Relaxed structures: Fm-3m NbC(100) on I4/mmm Pt2Si(112)

9 cells of NbC(100) on 4 of Pt2Si(112), with [013] along [1-31]; the film is strained by +3.3% and −2.5% in the plane and +0.1% along its normal. The learned potential PET-MAD placed the film on the substrate, for up to three pairs of terminations. DFT then relaxed up to 6 Å on each side of the interface, with the rest of the substrate held and the rest of the film rigid, and the same atoms of each slab alone.

The strained slab of Fm-3m NbC(100) alone (54 C and 54 Nb atoms), relaxed in r2SCAN+rVV10:
108
Lattice="4.0764 5.569 0 -12.2293 5.569 0 0 0 25.6" pbc="T T F"
C 1.22 3.362 7.178
C -1.95 3.981 7.178
C -5.121 4.599 7.178
C -8.291 5.218 7.178
C -11.462 5.837 7.178
C 1.673 6.456 7.178
C -1.497 7.075 7.178
C -4.668 7.693 7.178
C -7.838 8.312 7.178
Nb -0.592 2.124 7.358
Nb -3.762 2.743 7.358
Nb -6.933 3.362 7.358
Nb 3.032 4.599 7.358
Nb -0.139 5.218 7.358
Nb -3.309 5.837 7.358
Nb -6.48 6.456 7.358
Nb -9.65 7.075 7.358
Nb -6.027 9.55 7.358
C -0.592 2.124 9.426
C -3.762 2.743 9.426
C -6.933 3.362 9.426
C 3.032 4.599 9.426
C -0.139 5.218 9.426
C -3.309 5.837 9.426
C -6.48 6.456 9.426
C -9.65 7.075 9.426
C -6.027 9.55 9.426
Nb 1.22 3.362 9.491
Nb -1.95 3.981 9.491
Nb -5.121 4.599 9.491
Nb -8.291 5.218 9.491
Nb -11.462 5.837 9.491
Nb 1.673 6.456 9.491
Nb -1.497 7.075 9.491
Nb -4.668 7.693 9.491
Nb -7.838 8.312 9.491
Nb -0.592 2.125 11.661
Nb -3.763 2.743 11.661
Nb -6.933 3.362 11.661
C 1.22 3.362 11.711
C -1.951 3.981 11.711
C -5.121 4.6 11.711
Nb 3.032 4.6 11.661
C -8.292 5.218 11.711
Nb -0.139 5.218 11.661
C -11.462 5.837 11.711
Nb -3.309 5.837 11.661
Nb -6.48 6.456 11.661
C 1.673 6.456 11.711
Nb -9.651 7.075 11.661
C -1.498 7.075 11.711
C -4.668 7.694 11.711
C -7.839 8.312 11.711
Nb -6.027 9.55 11.661
C -0.592 2.124 13.924
C -3.762 2.743 13.924
C -6.933 3.362 13.924
Nb 1.22 3.362 13.924
Nb -1.95 3.981 13.924
Nb -5.121 4.599 13.924
C 3.032 4.599 13.924
Nb -8.292 5.218 13.924
C -0.139 5.218 13.924
Nb -11.462 5.837 13.924
C -3.309 5.837 13.924
C -6.48 6.456 13.924
Nb 1.673 6.456 13.924
C -9.65 7.074 13.924
Nb -1.498 7.075 13.924
Nb -4.668 7.693 13.924
Nb -7.839 8.312 13.924
C -6.027 9.55 13.924
Nb -0.59 2.125 16.119
Nb -3.76 2.744 16.119
Nb -6.931 3.362 16.119
Nb 3.033 4.6 16.119
Nb -0.137 5.219 16.119
Nb -3.308 5.838 16.119
Nb -6.478 6.456 16.119
Nb -9.649 7.075 16.119
Nb -6.025 9.55 16.119
C 1.221 3.363 16.18
C -1.949 3.981 16.18
C -5.12 4.6 16.18
C -8.29 5.219 16.18
C -11.461 5.838 16.18
C 1.674 6.456 16.18
C -1.496 7.075 16.18
C -4.667 7.694 16.18
C -7.838 8.313 16.18
Nb 1.222 3.364 18.24
Nb -1.948 3.983 18.24
Nb -5.119 4.602 18.24
Nb -8.289 5.22 18.24
Nb -11.46 5.839 18.24
Nb 1.675 6.458 18.24
Nb -1.495 7.077 18.24
Nb -4.666 7.696 18.24
Nb -7.836 8.314 18.24
C -0.589 2.125 18.454
C -3.76 2.744 18.454
C -6.93 3.363 18.454
C 3.034 4.6 18.454
C -0.136 5.219 18.454
C -3.307 5.838 18.454
C -6.477 6.457 18.454
C -9.648 7.075 18.454
C -6.024 9.551 18.454
